Relaxed point defects in InCuS2 (Pna21)

Each is one defect in a periodic cell, named by the atoms that it adds and removes. Nearby atoms may have rearranged, and its site needn't be the most stable one. Unless it was free, the lattice is the bulk crystal's, which may come from another functional.

One S vacancy (Cu16In16S31, charge -2), relaxed in r2SCAN:
63
Lattice="-6.7688 -7.797 6.4313 6.7688 -7.797 6.4313 -6.7688 7.797 6.4313" pbc="T T T"
In -0.082 -0.383 3.243
S -0.483 -4.791 5.523
S -3.906 0.841 5.499
S -4.048 -2.853 5.698
S -0.734 -1.168 5.814
In -2.832 -4.942 6.342
In 0.583 -6.844 6.411
In 4.012 -4.861 6.358
Cu -6.264 -2.948 6.389
In -6.205 0.988 6.408
In -2.832 2.899 6.41
Cu 0.541 -2.929 6.462
Cu -2.898 -1.01 6.48
Cu -6.266 4.917 6.466
In -6.147 -6.696 6.923
S -2.9 -8.744 8.688
S -6.284 -3.063 8.707
S -6.336 4.843 8.747
S 4.067 -8.633 8.76
S 0.463 -3.049 8.756
S -2.934 -0.887 8.773
S 0.603 -6.75 8.909
S -2.808 -5.032 8.875
S 3.961 -5.014 8.88
S -6.172 1.082 8.908
S -2.761 2.797 8.898
In -4.07 -10.787 9.615
In 2.937 -10.606 9.629
In -0.591 -8.818 9.624
Cu 2.813 -6.931 9.608
Cu -0.612 -4.91 9.64
In -3.962 -2.962 9.649
In -7.363 -0.983 9.619
Cu -7.321 2.978 9.637
Cu -3.699 -6.936 9.749
In -0.593 -0.952 9.699
Cu -3.978 0.975 9.675
Cu -7.559 -4.59 9.774
S -0.524 -12.532 11.857
S -0.505 -4.761 11.934
S -10.645 0.835 11.895
S -3.891 -6.915 11.987
S -7.262 -4.799 11.99
S -3.881 0.853 11.967
S -4.048 -10.631 12.116
S -0.645 -8.859 12.119
S -10.813 -2.851 12.124
S -4.013 -2.813 12.133
S -7.388 -1.111 12.109
S -0.603 -1.025 12.123
Cu -2.841 -8.802 12.847
In -6.254 -6.967 12.845
Cu -9.6 -0.982 12.796
In -2.804 -4.854 12.882
Cu -6.195 -2.932 12.885
Cu -2.768 -1.002 12.909
S -2.902 -8.707 15.146
S -6.196 -3.015 15.17
S -6.13 -6.725 15.316
S -2.763 -4.972 15.358
Cu -7.321 -4.868 16.027
In -4.002 -10.753 16.07
Cu -3.932 -6.83 16.062

One S vacancy (Cu16In16S31, charge -1, atomic moments summing to 0.7 μB), relaxed in r2SCAN:
63
Lattice="-6.7688 -7.797 6.4313 6.7688 -7.797 6.4313 -6.7688 7.797 6.4313" pbc="T T T"
In -0.278 -0.515 3.073
S -0.501 -4.781 5.52
S -3.894 0.853 5.511
S -4.029 -2.841 5.699
S -0.671 -1.124 5.662
In 0.584 -6.831 6.415
In -2.84 -4.93 6.361
In 4.013 -4.869 6.369
Cu -6.243 -2.953 6.396
Cu 0.538 -2.906 6.434
Cu -2.827 -1.003 6.433
In -6.202 0.966 6.415
In -2.824 2.91 6.429
Cu -6.238 4.885 6.456
In -6.196 -6.845 6.894
S -2.904 -8.723 8.697
S 3.973 -8.65 8.739
S -6.278 -3.047 8.715
S 0.467 -3.033 8.73
S -2.904 -0.881 8.728
S -6.332 4.819 8.741
S 0.61 -6.744 8.91
S -2.773 -4.972 8.88
S 3.96 -5.004 8.885
S -6.145 1.077 8.912
S -2.746 2.82 8.918
In -4.056 -10.768 9.627
In 2.894 -10.655 9.636
In -0.59 -8.803 9.634
Cu 2.806 -6.894 9.634
Cu -0.576 -4.895 9.645
In -7.363 -0.972 9.633
Cu -7.316 2.946 9.645
In -3.962 -2.926 9.655
In -0.587 -0.951 9.679
Cu -3.942 0.975 9.654
Cu -3.533 -6.878 9.785
Cu -7.584 -4.526 9.78
S -0.47 -12.618 11.949
S -0.51 -4.781 11.939
S -3.883 -6.921 11.987
S -7.265 -4.781 11.983
S -10.715 0.846 11.953
S -3.877 0.855 11.954
S -4.028 -10.634 12.122
S -0.643 -8.885 12.127
S -10.804 -2.845 12.124
S -4.033 -2.822 12.139
S -7.402 -1.091 12.124
S -0.624 -1.077 12.115
In -6.243 -6.925 12.828
Cu -9.612 -0.974 12.802
Cu -2.834 -8.802 12.871
In -2.807 -4.851 12.886
Cu -6.215 -2.918 12.903
Cu -2.798 -0.999 12.888
S -2.909 -8.681 15.168
S -6.23 -3.029 15.191
S -6.149 -6.724 15.303
S -2.763 -4.992 15.369
In -4.002 -10.739 16.067
Cu -3.975 -6.827 16.101
Cu -7.311 -4.882 16.093

One In vacancy (Cu16In15S32, charge -3), loosely relaxed in r2SCAN:
63
Lattice="-6.7688 -7.797 6.4313 6.7688 -7.797 6.4313 -6.7688 7.797 6.4313" pbc="T T T"
In -0.507 -0.82 3.113
S -3.875 0.857 5.53
S -0.546 -4.761 5.553
S -0.634 -1.083 5.648
S -4.012 -2.838 5.729
In 0.592 -6.789 6.414
In -2.936 -5.037 6.385
In 4.157 -4.885 6.379
Cu -6.26 -2.997 6.41
Cu 0.543 -2.908 6.44
Cu -2.803 -1.008 6.45
In -6.194 0.972 6.423
In -2.806 2.941 6.426
Cu -6.242 4.959 6.43
S -2.893 -8.663 8.74
S 3.876 -8.686 8.729
S -6.288 -3.017 8.737
S 0.475 -2.974 8.739
S -2.865 -0.868 8.746
S -6.282 4.783 8.747
S -6.118 -6.676 8.811
S 0.628 -6.72 8.921
S -2.744 -4.984 8.915
S 4.014 -4.965 8.91
S -6.14 1.088 8.922
S -2.743 2.834 8.917
In -0.593 -8.781 9.641
Cu -4.022 -6.804 9.648
Cu 2.844 -6.822 9.649
Cu -7.295 -4.943 9.642
Cu -0.546 -4.853 9.65
In -3.959 -2.935 9.61
In -3.98 -10.716 9.658
In 2.82 -10.718 9.681
In -7.357 -0.972 9.657
Cu -3.931 0.981 9.669
Cu -7.333 2.941 9.683
In -0.574 -0.922 9.835
S -0.398 -12.663 11.969
S -3.858 -6.923 11.962
S -7.269 -4.776 11.957
S -0.47 -4.755 11.958
S -10.809 0.836 11.981
S -3.876 0.879 11.969
S -4.019 -10.661 12.149
S -0.622 -8.88 12.137
S -10.781 -2.821 12.13
S -4.043 -2.827 12.113
S -7.401 -1.061 12.148
S -0.604 -1 12.212
In -2.795 -4.848 12.849
Cu -2.778 -1.011 12.838
Cu -9.641 -0.892 12.842
Cu -2.831 -8.803 12.868
In -6.191 -6.858 12.855
Cu -6.228 -2.917 12.871
S -2.891 -8.668 15.166
S -6.258 -3.026 15.166
S -6.128 -6.718 15.327
S -2.755 -4.976 15.34
In -3.983 -10.735 16.066
Cu -3.926 -6.806 16.171
Cu -7.326 -4.869 16.158

One In vacancy (Cu16In15S32, charge -2, atomic moments summing to 0.9 μB), relaxed in r2SCAN:
63
Lattice="-6.7688 -7.797 6.4313 6.7688 -7.797 6.4313 -6.7688 7.797 6.4313" pbc="T T T"
In -0.512 -0.817 3.118
S -3.873 0.859 5.529
S -0.538 -4.76 5.551
S -0.63 -1.081 5.649
S -4.009 -2.837 5.731
In 0.594 -6.787 6.418
In -2.92 -5.03 6.389
In 4.143 -4.894 6.387
Cu -6.258 -2.977 6.406
Cu 0.544 -2.907 6.439
Cu -2.801 -1.005 6.446
In -6.19 0.971 6.427
In -2.806 2.939 6.432
Cu -6.257 4.944 6.428
S -2.899 -8.663 8.744
S 3.876 -8.684 8.726
S -6.285 -3.015 8.739
S 0.476 -2.978 8.742
S -2.864 -0.867 8.744
S -6.119 -6.675 8.803
S -6.284 4.785 8.75
S 0.63 -6.72 8.924
S -2.743 -4.983 8.917
S 4.022 -4.969 8.914
S -6.138 1.089 8.924
S -2.738 2.833 8.924
In -0.591 -8.777 9.637
Cu -4.027 -6.805 9.639
Cu 2.845 -6.822 9.647
Cu -7.287 -4.943 9.643
Cu -0.544 -4.856 9.647
In -3.953 -2.932 9.612
In -3.986 -10.72 9.663
In 2.824 -10.714 9.679
In -7.361 -0.966 9.653
Cu -3.929 0.98 9.665
Cu -7.333 2.939 9.679
In -0.575 -0.93 9.825
S -0.394 -12.638 11.964
S -3.861 -6.917 11.956
S -7.27 -4.774 11.96
S -0.481 -4.759 11.954
S -10.794 0.83 11.976
S -3.872 0.872 11.967
S -0.632 -8.88 12.139
S -10.794 -2.816 12.134
S -4.049 -2.826 12.115
S -7.406 -1.058 12.148
S -4.014 -10.662 12.155
S -0.604 -1.005 12.212
In -6.19 -6.857 12.85
Cu -2.775 -1.018 12.827
Cu -9.637 -0.899 12.844
Cu -2.841 -8.793 12.863
In -2.802 -4.847 12.857
Cu -6.231 -2.915 12.872
S -2.899 -8.667 15.167
S -6.261 -3.029 15.171
S -6.126 -6.719 15.325
S -2.757 -4.978 15.346
In -3.985 -10.74 16.065
Cu -3.928 -6.819 16.173
Cu -7.313 -4.88 16.162

One interstitial S atom (Cu16In16S33, charge -2), loosely relaxed in r2SCAN:
65
Lattice="-6.7688 -7.797 6.4313 6.7688 -7.797 6.4313 -6.7688 7.797 6.4313" pbc="T T T"
In -0.862 -1.248 3.477
S -3.817 0.847 5.534
S -0.604 -4.813 5.552
S -4.056 -2.865 5.683
S -0.729 -1.347 5.962
In -6.002 -6.818 6.169
In 0.581 -6.766 6.449
In 4.011 -4.857 6.399
Cu -6.251 -2.977 6.433
In -2.98 -5.039 6.528
Cu 0.601 -3.109 6.509
Cu -2.931 -1.053 6.517
In -6.121 0.924 6.462
In -2.826 2.95 6.455
Cu -6.191 5.001 6.478
S -4.876 -5.738 7.965
S 3.77 -8.776 8.699
S -2.859 -8.641 8.683
S -6.324 -3.009 8.759
S 0.66 -2.974 8.794
S -2.969 -0.862 8.808
S -6.313 4.766 8.761
S 0.709 -6.739 8.94
S 3.954 -4.971 8.886
S -6.138 1.11 8.941
S -2.835 2.841 8.934
S -2.232 -4.722 9.06
In -0.585 -0.938 9.527
In -4 -10.657 9.624
In -0.574 -8.747 9.632
Cu -3.526 -6.61 9.597
In -3.954 -3.053 9.583
In 2.719 -10.806 9.653
Cu 2.89 -6.873 9.677
In -7.317 -0.941 9.659
Cu -3.972 0.994 9.712
Cu -7.373 2.912 9.694
Cu -7.516 -4.733 9.789
S -6.691 -6.881 9.861
Cu -0.132 -4.829 9.853
S -10.526 0.733 11.521
S -0.524 -12.571 11.803
S -3.777 -6.891 11.867
S -3.876 0.877 11.992
S -4.031 -10.629 12.113
S -0.592 -8.884 12.116
S -0.348 -4.753 12.091
S -7.316 -4.56 12.08
S -3.995 -2.83 12.092
S -7.345 -1.031 12.146
S -0.616 -1.017 12.078
S -10.772 -2.788 12.154
In -6.29 -6.891 12.382
Cu -2.813 -8.776 12.751
In -2.741 -4.855 12.785
Cu -2.804 -1.002 12.841
Cu -9.568 -0.927 12.806
Cu -6.133 -2.807 12.919
S -2.793 -8.677 15.029
S -6.199 -6.728 15.042
S -6.328 -3.03 15.164
S -2.752 -4.958 15.264
Cu -4.024 -6.833 15.715
Cu -7.364 -4.949 15.945
In -3.834 -10.641 16.102

One interstitial S atom (Cu16In16S33, charge -1, atomic moments summing to 0.8 μB), loosely relaxed in r2SCAN:
65
Lattice="-6.7688 -7.797 6.4313 6.7688 -7.797 6.4313 -6.7688 7.797 6.4313" pbc="T T T"
In -0.725 -1.221 3.446
S -3.83 0.849 5.537
S -0.578 -4.801 5.565
S -4.025 -2.859 5.684
S -0.715 -1.29 5.933
In -5.998 -6.836 5.983
In 0.592 -6.783 6.448
In 4.023 -4.875 6.403
Cu -6.218 -3.013 6.437
In -2.83 2.94 6.448
In -2.952 -5.036 6.489
Cu 0.611 -3.063 6.485
Cu -2.913 -1.042 6.503
In -6.133 0.919 6.468
Cu -6.176 4.965 6.464
S -5.034 -5.597 7.782
S 3.874 -8.722 8.733
S -2.929 -8.602 8.72
S -6.283 4.743 8.749
S -6.327 -2.97 8.784
S 0.608 -3.019 8.776
S -2.954 -0.87 8.79
S 0.705 -6.731 8.939
S 4.016 -4.995 8.898
S -6.142 1.11 8.948
S -2.828 2.824 8.921
S -2.411 -4.882 9.103
In -0.587 -0.967 9.528
In -3.973 -10.686 9.631
In 2.748 -10.748 9.649
In -0.605 -8.724 9.629
Cu -4.077 -6.579 9.59
In -3.965 -3.003 9.618
Cu 2.888 -6.859 9.679
In -7.354 -0.918 9.681
Cu -3.971 0.982 9.71
Cu -7.373 2.914 9.703
Cu -7.43 -4.78 9.793
Cu -0.281 -4.845 9.797
S -6.412 -6.858 9.91
S -10.457 0.72 11.523
S -0.53 -12.559 11.77
S -3.744 -6.898 11.93
S -3.867 0.865 11.992
S -4.006 -10.636 12.117
S -0.558 -8.905 12.111
S -0.353 -4.764 12.062
S -7.299 -4.602 12.095
S -10.766 -2.801 12.137
S -3.984 -2.812 12.12
S -0.607 -1.049 12.075
S -7.369 -1.035 12.164
In -6.24 -6.879 12.524
Cu -2.76 -8.802 12.761
In -2.717 -4.828 12.809
Cu -6.141 -2.808 12.912
Cu -2.787 -0.989 12.87
Cu -9.593 -0.945 12.862
S -2.821 -8.714 15.034
S -6.184 -6.728 15.119
S -6.313 -2.991 15.165
S -2.754 -4.938 15.28
Cu -3.982 -6.834 15.716
Cu -7.363 -4.908 15.915
In -3.865 -10.695 16.084

One interstitial Cu atom (Cu17In16S32, charge +1), loosely relaxed in r2SCAN:
65
Lattice="-6.7688 -7.797 6.4313 6.7688 -7.797 6.4313 -6.7688 7.797 6.4313" pbc="T T T"
In -0.598 -1.004 3.233
S -0.474 -4.771 5.512
S -3.882 0.866 5.511
S -4.025 -2.812 5.694
S -0.65 -1.077 5.718
In -6.399 -6.768 6.244
In 0.591 -6.827 6.43
In 3.908 -4.855 6.443
In -2.777 -4.825 6.404
Cu 0.535 -2.914 6.441
Cu -2.846 -0.978 6.435
In -6.175 0.987 6.444
In -2.804 2.909 6.42
Cu -6.215 4.898 6.442
Cu -6.194 -2.87 6.455
Cu -4.317 -7.4 7.649
S 3.88 -8.674 8.731
S -6.262 -3.033 8.736
S 0.504 -3.044 8.729
S -2.91 -0.884 8.725
S -6.285 4.761 8.727
S -2.844 -8.747 8.815
S -6.14 -6.757 8.875
S 0.654 -6.703 8.917
S -2.716 -4.959 8.915
S 4.039 -4.996 8.92
S -6.125 1.073 8.93
S -2.752 2.798 8.907
In 2.812 -10.735 9.637
In -7.34 -0.974 9.639
In -0.602 -1.004 9.603
In -4 -10.801 9.669
In -0.488 -8.76 9.664
Cu 2.841 -6.824 9.652
Cu -7.313 -4.852 9.651
Cu -0.533 -4.879 9.676
In -3.964 -2.93 9.663
Cu -3.93 0.967 9.657
Cu -7.314 2.905 9.657
Cu -3.87 -6.659 9.885
S -0.553 -12.453 11.924
S -7.263 -4.78 11.941
S -10.662 0.891 11.924
S -3.872 0.869 11.948
S -0.489 -4.762 11.96
S -4.045 -10.605 12.143
S -0.626 -8.853 12.142
S -3.864 -6.939 12.076
S -10.793 -2.84 12.138
S -4.029 -2.828 12.148
S -7.371 -1.083 12.13
S -0.672 -1.113 12.1
Cu -2.798 -8.832 12.9
In -6.213 -6.826 12.877
In -2.782 -4.843 12.892
Cu -6.22 -2.938 12.869
Cu -9.514 -1.103 12.876
Cu -2.849 -0.988 12.873
S -2.882 -8.709 15.182
S -6.264 -3.033 15.157
S -6.166 -6.721 15.371
S -2.744 -4.995 15.378
Cu -3.954 -6.852 15.974
In -3.964 -10.758 16.082
Cu -7.338 -4.855 16.068

One interstitial In atom (Cu16In17S32, charge +3), loosely relaxed in r2SCAN:
65
Lattice="-6.7688 -7.797 6.4313 6.7688 -7.797 6.4313 -6.7688 7.797 6.4313" pbc="T T T"
In -0.559 -0.943 3.14
S -0.566 -4.778 5.547
S -3.902 0.867 5.515
S -3.999 -2.935 5.708
S -0.576 -0.99 5.66
In -3.002 -5.242 6.158
In 3.996 -4.871 6.42
Cu -6.19 -2.885 6.45
Cu 0.672 -2.893 6.413
Cu -2.884 -0.943 6.379
In -6.208 0.989 6.435
In 0.623 -6.859 6.455
In -6.292 -6.824 6.478
In -2.776 2.889 6.454
Cu -6.202 4.88 6.458
In -1.661 -2.916 7.476
S -2.857 -8.644 8.727
S -6.325 -2.985 8.73
S -6.263 4.782 8.743
S 3.88 -8.625 8.764
S -2.754 -4.883 8.791
S 0.559 -2.913 8.839
S -2.85 -0.922 8.813
S -6.112 -6.659 8.941
S 0.64 -6.665 8.922
S 4.041 -5.007 8.902
S -6.111 1.116 8.925
S -2.716 2.827 8.934
In -3.942 -10.709 9.606
In 2.82 -10.699 9.592
In -7.354 -0.9 9.647
In -0.555 -8.725 9.658
Cu -3.947 -6.868 9.657
Cu 2.815 -6.791 9.664
Cu -0.555 -4.874 9.685
Cu -7.334 -4.843 9.664
Cu -3.961 1.07 9.689
Cu -7.293 2.948 9.665
In -4.14 -2.951 9.807
In -0.478 -0.781 9.809
S -3.824 -6.891 11.932
S -7.263 -4.727 11.945
S -10.816 0.567 11.859
S -3.857 0.864 11.949
S -0.46 -12.534 11.956
S -0.483 -4.745 11.953
S -3.966 -10.616 12.106
S -0.613 -8.865 12.139
S -10.792 -2.896 12.142
S -7.413 -1.045 12.129
S -4.051 -2.83 12.24
S -0.685 -1.104 12.219
Cu -2.812 -8.763 12.84
In -6.119 -6.721 12.848
In -2.757 -4.861 12.897
Cu -6.266 -2.882 12.91
Cu -9.579 -1.101 12.895
Cu -2.876 -0.982 12.917
S -2.873 -8.654 15.126
S -6.267 -2.985 15.189
S -6.112 -6.615 15.329
S -2.732 -4.975 15.389
Cu -3.934 -6.829 16.03
In -3.778 -10.725 16.113
Cu -7.311 -4.816 16.107

One interstitial In atom (Cu16In17S32, charge +1), loosely relaxed in r2SCAN:
65
Lattice="-6.7688 -7.797 6.4313 6.7688 -7.797 6.4313 -6.7688 7.797 6.4313" pbc="T T T"
In -0.616 -0.905 3.251
S -0.472 -4.766 5.545
S -3.86 0.876 5.525
S -4.008 -2.813 5.702
S -0.642 -1.055 5.722
In -6.311 -6.592 6.325
In -2.767 -4.825 6.445
Cu 0.537 -2.891 6.444
Cu -2.838 -0.977 6.439
In -2.775 2.906 6.438
Cu -6.331 4.824 6.428
In 0.618 -6.804 6.455
In 3.927 -4.845 6.462
Cu -6.176 -2.854 6.476
In -6.143 1.026 6.472
In -4.97 -8.773 7.547
S 3.878 -8.663 8.73
S 0.457 -3.021 8.727
S -2.927 -0.877 8.716
S -6.258 -2.993 8.753
S -6.317 4.674 8.847
S -2.685 -8.742 8.855
S 0.693 -6.673 8.932
S -2.768 -5.01 8.921
S 4.034 -4.962 8.934
S -2.727 2.784 8.922
S -6.266 -6.517 8.963
S -6.097 1.095 8.95
In 2.875 -10.754 9.65
Cu -4.019 -6.857 9.621
Cu -0.575 -4.887 9.622
In -0.616 -0.953 9.584
In -7.336 -0.941 9.619
In -0.368 -8.752 9.747
Cu 2.871 -6.808 9.674
In -3.949 -2.941 9.653
Cu -3.913 0.97 9.684
Cu -7.358 2.835 9.716
In -3.908 -10.815 9.753
Cu -7.367 -4.721 9.777
S -0.568 -12.379 11.894
S -3.883 -6.924 11.922
S -0.507 -4.784 11.916
S -10.649 0.975 11.89
S -7.237 -4.711 12.032
S -3.852 0.884 11.967
S -10.755 -2.874 12.059
S -3.998 -2.82 12.137
S -7.303 -1.059 12.11
S -0.676 -1.012 12.068
S -4.032 -10.577 12.193
S -0.594 -8.809 12.207
Cu -9.464 -0.937 12.67
In -2.806 -4.876 12.839
Cu -2.809 -8.739 12.86
In -6.173 -6.807 12.853
Cu -6.157 -2.88 12.917
Cu -2.828 -0.987 12.868
S -2.883 -8.657 15.158
S -6.198 -3.022 15.187
S -6.135 -6.708 15.34
S -2.728 -5 15.318
In -3.989 -10.719 15.993
Cu -3.939 -6.814 16.043
Cu -7.301 -4.856 16.047

One interstitial In atom (Cu16In17S32, charge +2, atomic moments summing to 0.8 μB), loosely relaxed in r2SCAN:
65
Lattice="-6.7688 -7.797 6.4313 6.7688 -7.797 6.4313 -6.7688 7.797 6.4313" pbc="T T T"
In -0.703 -0.914 3.321
S -0.472 -4.755 5.533
S -3.862 0.866 5.512
S -4.006 -2.814 5.698
S -0.645 -1.047 5.769
In -6.351 -6.518 6.239
In 0.618 -6.801 6.438
In -2.746 2.877 6.42
Cu -6.316 4.873 6.429
In -2.762 -4.812 6.452
In 3.907 -4.843 6.473
Cu 0.525 -2.897 6.465
Cu -6.168 -2.817 6.473
Cu -2.848 -0.977 6.455
In -6.141 1.033 6.464
In -4.993 -8.753 7.527
S 3.845 -8.677 8.726
S -6.248 -3.01 8.743
S 0.48 -3.033 8.747
S -2.904 -0.883 8.736
S -2.734 -8.772 8.843
S -6.275 4.762 8.847
S 0.672 -6.661 8.917
S -6.216 -6.643 8.887
S -2.759 -5.018 8.921
S 4.046 -4.984 8.939
S -6.099 1.104 8.943
S -2.724 2.762 8.903
In 2.839 -10.767 9.649
Cu -3.981 -6.877 9.608
In -0.59 -0.961 9.587
In -7.325 -0.949 9.612
In -0.371 -8.742 9.728
Cu 2.846 -6.812 9.66
Cu -0.578 -4.878 9.651
Cu -7.33 -4.78 9.719
In -3.94 -2.948 9.652
Cu -3.92 0.959 9.676
Cu -7.354 2.859 9.701
In -3.876 -10.861 9.791
S -0.603 -12.307 11.877
S -3.873 -6.924 11.92
S -0.502 -4.752 11.941
S -10.677 0.952 11.933
S -7.211 -4.737 11.986
S -3.849 0.886 11.959
S -10.746 -2.888 12.076
S -3.993 -2.813 12.134
S -7.324 -1.056 12.107
S -0.663 -0.966 12.101
S -4.044 -10.567 12.217
S -0.604 -8.793 12.187
Cu -9.482 -0.96 12.727
In -2.811 -4.872 12.846
Cu -2.807 -8.734 12.877
In -6.149 -6.804 12.874
Cu -6.164 -2.885 12.889
Cu -2.832 -0.981 12.87
S -2.875 -8.658 15.169
S -6.228 -3.02 15.164
S -2.726 -4.997 15.331
S -6.121 -6.703 15.364
In -3.96 -10.726 16.001
Cu -7.309 -4.853 16.038
Cu -3.922 -6.819 16.07

S in place of one Cu atom (Cu15In16S33, charge +1), loosely relaxed in r2SCAN:
64
Lattice="-6.7688 -7.797 6.4313 6.7688 -7.797 6.4313 -6.7688 7.797 6.4313" pbc="T T T"
In -0.594 -0.973 3.187
S -0.471 -4.81 5.538
S -3.86 0.859 5.524
S -3.649 -2.783 5.63
S -0.522 -1.067 5.674
In -6.233 -6.86 6.386
In -2.773 -4.959 6.429
In 3.989 -4.938 6.4
Cu 0.56 -2.953 6.446
Cu -2.648 -0.875 6.441
In -2.777 2.938 6.397
Cu -6.199 4.882 6.45
In 0.602 -6.849 6.464
In -6.125 1.11 6.494
S -5.968 -2.127 6.666
S 3.865 -8.679 8.709
S 0.46 -3.054 8.725
S -2.899 -0.861 8.715
S -6.298 4.757 8.734
S -2.917 -8.686 8.752
S -6.394 -3.001 8.777
S -6.139 -6.732 8.884
S -2.783 -4.986 8.918
S 3.965 -5.008 8.903
S -2.774 2.806 8.878
S 0.602 -6.761 8.965
S -6.131 1.097 8.967
In -3.993 -10.761 9.635
In 2.83 -10.753 9.601
In -0.607 -8.832 9.605
Cu -3.96 -6.828 9.641
Cu -7.383 -4.937 9.632
Cu -0.585 -4.905 9.646
In -3.943 -2.913 9.633
In -0.584 -0.977 9.63
Cu 2.806 -6.857 9.663
In -7.446 -0.855 9.724
Cu -3.929 0.978 9.665
Cu -7.339 2.921 9.683
S -0.529 -12.658 11.913
S -3.844 -6.924 11.928
S -7.234 -4.744 11.908
S -0.49 -4.728 11.931
S -3.891 0.817 11.949
S -10.669 0.838 11.95
S -4.027 -10.69 12.124
S -10.787 -2.828 12.131
S -4.052 -2.84 12.117
S -0.641 -1.127 12.111
S -0.808 -8.683 12.232
S -7.415 -1.092 12.183
In -6.148 -6.804 12.829
In -2.785 -4.861 12.85
Cu -3 -8.819 12.914
Cu -6.22 -2.921 12.939
Cu -9.616 -0.995 12.891
Cu -2.821 -1.027 12.854
S -2.949 -8.678 15.196
S -6.288 -3.096 15.22
S -6.14 -6.736 15.31
S -2.745 -5.011 15.333
In -4.012 -10.762 16.077
Cu -3.974 -6.803 16.098
Cu -7.385 -4.982 16.096

Cu in place of one S atom (Cu17In16S31, charge +1), relaxed in r2SCAN:
64
Lattice="-6.7688 -7.797 6.4313 6.7688 -7.797 6.4313 -6.7688 7.797 6.4313" pbc="T T T"
In -0.575 -0.967 3.241
S -0.481 -4.757 5.526
S -3.864 0.902 5.528
S -3.941 -2.789 5.7
S -0.623 -1.053 5.73
Cu -6.165 -2.876 5.986
In -6.139 -6.881 6.432
In 0.572 -6.844 6.394
In 3.91 -4.851 6.428
In -2.769 -4.876 6.465
Cu 0.553 -2.905 6.453
Cu -2.797 -0.92 6.482
In -6.163 1.01 6.464
In -2.803 2.948 6.479
Cu -6.223 4.879 6.467
Cu -6.516 -3.405 8.405
S 3.891 -8.628 8.738
S 0.491 -3 8.748
S -2.884 -8.645 8.752
S -2.956 -0.893 8.756
S -6.268 4.773 8.762
S -6.087 -6.687 8.938
S 0.645 -6.675 8.899
S 4.015 -4.9 8.929
S -6.158 1.05 8.946
S -2.758 -4.923 8.951
S -2.73 2.825 8.968
In 2.839 -10.71 9.617
In -0.565 -8.722 9.625
In -4.227 -2.938 9.559
In -7.207 -1.171 9.571
Cu -3.962 0.98 9.644
In -3.95 -10.712 9.66
Cu -3.881 -6.784 9.68
Cu 2.842 -6.778 9.657
Cu -0.557 -4.86 9.659
In -0.661 -0.989 9.668
Cu -7.308 2.913 9.654
Cu -7.495 -5.191 9.834
S -3.857 -6.922 11.982
S -7.241 -4.761 12.025
S -0.487 -4.76 11.958
S -10.611 0.874 11.961
S -3.87 0.884 11.953
S -0.489 -12.581 12.052
S -0.651 -8.825 12.137
S -4.026 -2.801 12.09
S -7.395 -1.092 12.099
S -4.023 -10.59 12.15
S -10.788 -2.805 12.183
S -0.641 -1.081 12.162
In -2.807 -4.828 12.839
Cu -2.846 -8.767 12.934
In -6.148 -6.835 12.92
Cu -6.178 -2.862 12.905
Cu -9.567 -0.983 12.893
Cu -2.846 -0.978 12.872
S -2.833 -8.662 15.207
S -6.264 -3.013 15.206
S -2.741 -4.969 15.338
S -6.132 -6.75 15.414
In -3.994 -10.645 16.128
Cu -3.918 -6.82 16.088
Cu -7.292 -4.874 16.137

Cu in place of one S atom (Cu17In16S31, charge -1), loosely relaxed in r2SCAN:
64
Lattice="-6.7688 -7.797 6.4313 6.7688 -7.797 6.4313 -6.7688 7.797 6.4313" pbc="T T T"
In -0.462 -0.767 3.385
S -0.457 -4.793 5.514
S -3.88 0.86 5.505
S -4.049 -2.849 5.695
S -0.767 -1.261 5.89
In -2.797 -4.917 6.326
In 0.6 -6.843 6.41
In 4.017 -4.858 6.357
Cu -6.264 -2.948 6.373
In -6.188 1.007 6.401
In -2.819 2.928 6.41
Cu 0.589 -2.977 6.501
Cu -2.94 -0.998 6.513
Cu -6.241 4.988 6.452
In -6.051 -6.579 6.764
S -2.879 -8.691 8.675
S 3.952 -8.673 8.741
S -6.268 -3.026 8.686
S -6.334 4.819 8.748
S 0.485 -3.001 8.789
S -2.902 -0.841 8.8
S 0.624 -6.727 8.902
S 3.975 -4.996 8.874
S -2.706 -4.931 8.851
S -6.148 1.093 8.895
S -2.775 2.837 8.893
Cu -5.936 -6.507 9.293
In -4.041 -10.729 9.611
In 2.858 -10.68 9.633
In -0.566 -8.791 9.617
Cu 2.815 -6.884 9.627
In -3.948 -2.914 9.633
In -7.358 -0.952 9.611
Cu -7.317 2.948 9.641
Cu -0.536 -4.875 9.666
Cu -7.513 -4.584 9.732
In -0.546 -0.875 9.695
Cu -3.971 1.014 9.677
Cu -3.494 -6.815 9.753
S -0.518 -12.536 11.814
S -10.626 0.869 11.834
S -3.818 -6.913 11.964
S -7.258 -4.735 11.96
S -0.466 -4.711 11.952
S -3.866 0.863 11.965
S -4.033 -10.624 12.109
S -0.619 -8.849 12.108
S -10.791 -2.82 12.123
S -3.982 -2.797 12.119
S -7.386 -1.088 12.098
S -0.544 -0.913 12.16
In -6.255 -6.968 12.622
Cu -2.809 -8.815 12.844
Cu -9.597 -0.948 12.784
In -2.775 -4.832 12.874
Cu -6.166 -2.891 12.865
Cu -2.733 -0.988 12.873
S -2.893 -8.683 15.132
S -6.235 -3.016 15.143
S -6.139 -6.707 15.16
S -2.752 -4.976 15.347
Cu -3.993 -6.817 15.993
Cu -7.32 -4.904 15.971
In -3.976 -10.725 16.069
